Relaxed crystal structures

Cu11MnAs4S13 (I-4), relaxed in r2SCAN:
{"group": "I-4", "cell": {"a": 10.236, "c": 10.119}, "sites": [["Mn", "2c", 0, 0.5, 0.25], ["Cu", "2d", 0, 0.5, 0.75], ["Cu", "8g", 0.2507, 0.5027, -0.001], ["Cu", "4e", 0, 0, 0.2224], ["Cu", "8g", 0.2196, -0.0038, 0.0078], ["As", "8g", 0.2648, 0.2579, 0.2644], ["S", "8g", 0.1198, 0.1186, 0.3602], ["S", "8g", 0.125, 0.354, 0.1149], ["S", "8g", 0.3605, 0.1179, 0.1196], ["S", "2a", 0, 0, 0]]}

Pd5Cu12As6 (P31m), relaxed in r2SCAN:
{"group": "P31m", "cell": {"a": 7.153, "c": 7.368}, "sites": [["Cu", "3c", 0.2614, 0, 0.0761], ["Cu", "3c", 0.7051, 0, 0.5686], ["Cu", "3c", 0.372, 0, 0.4204], ["Cu", "3c", 0.63, 0, 0.9029], ["Pd", "2b", "1/3", "2/3", 0.1088], ["Pd", "2b", "1/3", "2/3", 0.6928], ["Pd", "1a", 0, 0, 0.3461], ["As", "3c", 0.2998, 0, 0.7494], ["As", "3c", 0.6576, 0, 0.2406]]}

LiCu5As2Se8 (P-4), relaxed in r2SCAN:
{"group": "P-4", "cell": {"a": 5.571, "c": 11.161}, "sites": [["Li", "1a", 0, 0, 0], ["Cu", "1b", 0, 0, 0.5], ["Cu", "1c", 0.5, 0.5, 0], ["Cu", "1d", 0.5, 0.5, 0.5], ["As", "2g", 0, 0.5, 0.2524], ["Cu", "2g", 0, 0.5, 0.7463], ["Se", "4h", 0.2571, 0.2573, 0.1281], ["Se", "4h", 0.2516, 0.7528, 0.3805]]}

Cu5CoAs2Se4 (P-6m2), relaxed in r2SCAN:
{"group": "P-6m2", "cell": {"a": 3.982, "c": 17.38}, "sites": [["Se", "1c", "1/3", "2/3", 0], ["Co", "1e", "2/3", "1/3", 0], ["Cu", "2h", "1/3", "2/3", 0.1432], ["Se", "2g", 0, 0, 0.1823], ["As", "2g", 0, 0, 0.3177], ["Cu", "2i", "2/3", "1/3", 0.3588], ["Se", "1f", "2/3", "1/3", 0.5], ["Cu", "1d", "1/3", "2/3", 0.5]]}

Cu3AsSe2 (P-6m2), relaxed in r2SCAN:
{"group": "P-6m2", "cell": {"a": 3.955, "c": 17.518}, "sites": [["Se", "1c", "1/3", "2/3", 0], ["Cu", "1e", "2/3", "1/3", 0], ["Cu", "2h", "1/3", "2/3", 0.1395], ["Se", "2g", 0, 0, 0.1834], ["As", "2g", 0, 0, 0.3169], ["Cu", "2i", "2/3", "1/3", 0.359], ["Se", "1f", "2/3", "1/3", 0.5], ["Cu", "1d", "1/3", "2/3", 0.5]]}

Cu3AsTe4 (Pmn21), relaxed in r2SCAN:
{"group": "Pmn2_1", "cell": {"a": 8.416, "b": 7.23, "c": 6.954}, "sites": [["As", "2a", 0, 0.8312, 0.5], ["Cu", "2a", 0, 0.1644, 0.0004], ["Cu", "4b", 0.249, 0.3286, 0.499], ["Te", "2a", 0, 0.8298, 0.1125], ["Te", "2a", 0, 0.1766, 0.6334], ["Te", "4b", 0.2393, 0.3426, 0.1329]]}

AgCu2AsTe4 (I-42m), relaxed in r2SCAN:
{"group": "I-42m", "cell": {"a": 6.165, "c": 11.795}, "sites": [["As", "2a", 0, 0, 0], ["Ag", "2b", 0, 0, 0.5], ["Cu", "4d", 0, 0.5, 0.25], ["Te", "8i", 0.2425, 0.2425, 0.1378]]}

Cu3AsTe3Se (R3m), relaxed in r2SCAN:
{"group": "R3m", "cell": {"a": 8.264, "c": 10.248}, "sites": [["As", "3a", 0, 0, 0], ["Se", "3a", 0, 0, 0.2607], ["Cu", "9b", 0.1601, 0.8399, 0.3176], ["Te", "9b", 0.161, 0.839, 0.567]]}
